Relaxed surfaces of VAu3Te4 (P-43m)

Miller indices refer to the conventional cell with roughly a = 6.1 Å. A slab's termination, or an adsorbate's site, needn't be the most stable one. Unless it was free, the lattice is the bulk crystal's, which may come from another functional.

A (111) slab (9 Au, 12 Te and 3 V atoms), relaxed in r2SCAN+rVV10 with the first 8 atoms held:
24
Lattice="8.7346 0 0 4.3673 7.5644 0 0 0 23.4747" pbc="T T F"
Au 4.367 0 10.846
Au 2.184 3.782 10.846
Au 6.551 3.782 10.846
Te 2.197 1.269 11.743
Te 6.537 1.269 11.743
Te 4.367 5.027 11.743
Te 8.735 5.043 11.72
V 4.367 2.521 12.629
Te 0 0 6.584
Au 8.735 2.353 7.717
Au 6.405 6.388 7.717
Au 11.064 6.388 7.717
Te 6.566 3.791 8.171
Te 10.903 3.791 8.171
Te 8.735 7.547 8.171
V 8.735 5.043 9.054
Au 2.23 1.287 14.374
Au 6.505 1.287 14.374
Au 4.367 4.99 14.374
V 0 0 14.94
Te 4.367 2.521 15.28
Te 8.735 2.384 15.714
Te 6.432 6.372 15.714
Te 11.037 6.372 15.714

A (100) slab (18 Au, 24 Te and 6 V atoms), relaxed in r2SCAN+rVV10:
48
Lattice="8.7346 0 0 0 8.7346 0 0 0 33.0889" pbc="T T F"
Au 0 0 7.68
Te 4.367 2.442 8.732
Te 4.367 6.292 8.732
Te 0 2.292 8.855
Te 0 6.443 8.855
Au 2.246 2.191 10.334
Au 6.489 2.191 10.334
Au 2.246 6.543 10.334
Au 6.489 6.543 10.334
V 0 0 10.405
V 4.367 4.367 10.421
Te 2.17 0 11.867
Te 6.565 0 11.867
Te 2.166 4.367 11.931
Te 6.568 4.367 11.931
Au 0 0 13.439
Au 4.367 4.367 13.45
Te 0 2.171 14.998
Te 4.367 2.208 15.022
Te 4.367 6.527 15.022
Te 0 6.563 14.998
V 0 0 16.531
Au 2.177 2.19 16.544
Au 6.558 2.19 16.544
Au 2.177 6.544 16.544
Au 6.558 6.544 16.544
V 4.367 4.367 16.557
Te 2.16 0 18.067
Te 6.575 0 18.067
Te 2.196 4.367 18.091
Te 6.539 4.367 18.091
Au 0 0 19.639
Au 4.367 4.367 19.65
Te 0 2.201 21.158
Te 4.367 2.198 21.222
Te 0 6.534 21.158
Te 4.367 6.537 21.222
V 0 0 22.668
V 4.367 4.367 22.684
Au 2.176 2.122 22.755
Au 6.559 2.122 22.755
Au 2.176 6.613 22.755
Au 6.559 6.613 22.755
Te 2.075 4.367 24.234
Te 6.659 4.367 24.234
Te 1.925 0 24.357
Te 6.81 0 24.357
Au 4.367 4.367 25.409

A (211) slab (15 Au, 20 Te and 5 V atoms), relaxed in r2SCAN+rVV10 with the first 16 atoms held:
40
Lattice="8.7346 0 0 0 10.6977 0 0 0 25.9066" pbc="T T F"
Te 4.367 6.246 11.046
V 0 3.566 11.062
Te 0 6.223 11.062
Au 4.367 8.915 11.062
Au 2.184 1.783 12.323
Au 6.551 1.783 12.323
Te 2.197 9.812 12.331
Te 6.537 9.812 12.331
V 4.367 0 13.584
Te 0 2.68 13.568
Te 4.367 2.658 13.584
Au 0 5.349 13.584
Au 2.184 8.915 14.844
Au 6.551 8.915 14.844
Te 2.17 6.246 14.852
Te 6.565 6.246 14.852
Te 0 10.323 7.037
Te 2.433 6.26 7.202
Te 6.302 6.26 7.202
Au 2.013 8.806 7.733
Au 6.722 8.806 7.733
Te 4.367 9.833 8.539
V 4.367 7.196 8.574
Au 0 1.483 8.864
Au 2.166 5.398 9.71
Au 6.568 5.398 9.71
Te 2.139 2.696 9.805
Te 6.595 2.696 9.805
Te 0 10.003 15.923
V 0 7.184 16.047
Au 4.367 1.729 16.068
Te 4.367 9.792 16.094
V 4.367 4.033 17.423
Au 2.14 5.562 17.41
Au 6.595 5.562 17.41
Te 2.268 2.684 17.673
Te 6.466 2.684 17.673
Au 0 8.868 18.218
Te 0 6.349 18.744
Te 4.367 5.991 19.006

A (221) slab (15 Au, 20 Te and 5 V atoms), relaxed in r2SCAN+rVV10 with the first 14 atoms held:
40
Lattice="8.7346 0 0 4.3673 13.1019 0 0 0 24.8279" pbc="T T F"
V 8.735 2.912 10.873
Au 6.551 9.463 10.873
Au 10.918 9.463 10.873
Te 4.367 10.914 11.372
Te 8.735 10.905 11.398
Au 8.735 5.823 11.902
Te 6.565 7.288 12.42
Te 10.905 7.288 12.42
Au 2.184 2.184 12.932
Au 6.551 2.184 12.932
V 8.735 8.735 12.932
Te 8.735 3.635 13.43
Te 4.367 3.626 13.456
Au 8.735 11.646 13.961
Te 4.367 11.952 7.223
Te 4.367 4.651 7.768
Au 4.367 7.207 8.325
Te 6.49 8.797 8.273
Te 10.979 8.797 8.273
V 4.367 10.101 8.881
Au 2.335 3.825 9.179
Au 6.4 3.825 9.179
Te 8.735 5.071 9.34
Au 4.367 13.036 9.635
Te 2.124 1.469 10.334
Te 6.611 1.469 10.334
V 4.367 1.278 14.521
Te 6.429 13.044 14.477
Te 11.041 13.044 14.477
Au 6.453 8.14 14.907
Au 11.017 8.14 14.907
Te 8.735 9.428 15.457
V 4.367 6.491 15.674
Au 4.367 3.651 16.195
Te 4.367 8.912 16.433
Te 2.269 5.498 16.532
Te 6.466 5.498 16.532
Au 2.853 1.035 16.715
Au 5.882 1.035 16.715
Te 4.367 2.149 18.525

A (311) slab (18 Au, 24 Te and 6 V atoms), relaxed in r2SCAN+rVV10 with the first 20 atoms held:
48
Lattice="8.7346 0 0 4.3673 14.4847 0 0 0 25.7216" pbc="T T F"
Te 2.17 4.613 11.004
Te 6.565 4.613 11.004
Te 4.367 11.835 10.993
Te 8.735 11.859 10.981
Au 4.367 0 11.461
Au 2.184 7.242 11.461
Au 6.551 7.242 11.461
V 8.735 5.267 12.392
Te 4.367 7.909 12.843
Te 2.197 0.663 12.867
Te 6.537 0.663 12.867
Te 8.735 7.884 12.855
Au 2.184 3.292 13.323
Au 6.551 3.292 13.323
Au 4.367 10.534 13.323
V 4.367 1.317 14.255
Te 4.367 3.934 14.717
Te 8.735 3.959 14.705
Te 6.537 11.197 14.729
Te 10.932 11.197 14.729
Te 6.785 12.614 7.198
Te 10.684 12.614 7.198
Te 8.735 2.113 7.743
Au 2.051 0.54 8.174
Au 6.684 0.54 8.174
Au 4.367 8.022 8.152
V 8.735 13.278 8.717
Te 4.367 1.413 9.186
Te 6.659 8.629 9.165
Te 10.811 8.629 9.165
Au 6.533 11.297 9.504
Au 10.936 11.297 9.504
Au 8.735 3.647 9.853
V 4.367 9.265 10.577
Au 8.735 6.56 15.148
Au 6.512 13.869 15.201
Au 10.957 13.869 15.201
V 4.367 11.919 16.077
Te 8.735 14.315 16.638
Te 4.367 14.379 16.715
Au 4.367 2.393 16.786
V 8.735 8.679 16.783
Te 6.689 7.229 16.964
Te 10.78 7.229 16.964
Au 6.396 10.008 17.122
Au 11.073 10.008 17.122
Te 4.367 11.028 18.471
Te 8.735 10.304 18.677
